Relaxed point defects in Ca3Pd4As4 (Immm)

Each is one defect in a periodic cell, named by the atoms that it adds and removes. Nearby atoms may have rearranged, and its site needn't be the most stable one. Unless it was free, the lattice is the bulk crystal's, which may come from another functional.

One Ca vacancy (As20Ca14Pd20), relaxed in r2SCAN:
54
Lattice="4.2695 8.2642 0 -8.539 4.1321 0 -2.1347 -6.1982 12.5461" pbc="T T T"
Ca -0.007 -0.003 0.034
Ca -4.259 4.137 0.027
Ca -0.003 4.131 0.01
Ca -4.268 8.266 0.023
Ca 0.004 8.265 0.017
As -2.132 2.067 1.265
As -6.406 6.096 1.281
As -2.134 6.2 1.253
As 2.133 6.195 1.267
As -2.129 10.444 1.296
Pd -4.258 2.025 2.407
Pd -0.004 2.105 2.405
Pd -4.261 6.25 2.399
Pd -0.004 6.197 2.398
Pd -4.275 10.279 2.404
Ca -2.116 -0.011 3.689
Ca -2.15 4.144 3.683
Ca 2.128 4.106 3.691
Ca -2.129 8.29 3.691
As -8.512 2.057 4.822
As -4.27 2.056 4.826
As 0.009 2.072 4.823
As -4.295 6.206 4.815
As -0.001 6.196 4.827
Pd -0.005 -0.007 6.247
Pd -2.131 2.071 6.247
Pd -4.26 4.14 6.242
Pd -2.085 -2.072 6.272
Pd -4.278 0.001 6.278
Pd -6.378 2.1 6.289
Pd 0.005 4.131 6.282
Pd -6.424 6.168 6.286
Pd -2.19 6.198 6.275
Pd -4.267 8.263 6.262
As -6.406 0.014 7.709
As -2.137 0.005 7.709
As -6.399 4.137 7.737
As -2.135 4.133 7.72
As 2.137 4.117 7.711
Ca -4.268 -2.068 8.856
Ca -8.543 2.068 8.857
Ca -4.262 2.069 8.854
Ca -0.007 2.066 8.856
Ca -4.262 6.198 8.878
Pd -2.128 -4.153 10.149
Pd -6.417 0.011 10.147
Pd -2.126 0.006 10.144
Pd -6.388 4.14 10.161
Pd -2.148 4.14 10.153
As -4.272 -4.134 11.28
As -8.541 0.032 11.324
As -4.269 0.009 11.27
As 0.009 -0.007 11.288
As -4.266 4.099 11.345
